Relaxed crystal structures

AgGa4Al4 (I4/mmm), relaxed in revTPSS:
{"group": "I4/mmm", "cell": {"a": 8.572, "c": 4.041}, "sites": [["Ga", "8h", 0.3346, 0.3346, 0], ["Al", "8i", 0.3333, 0, 0], ["Ag", "2a", 0, 0, 0]]}
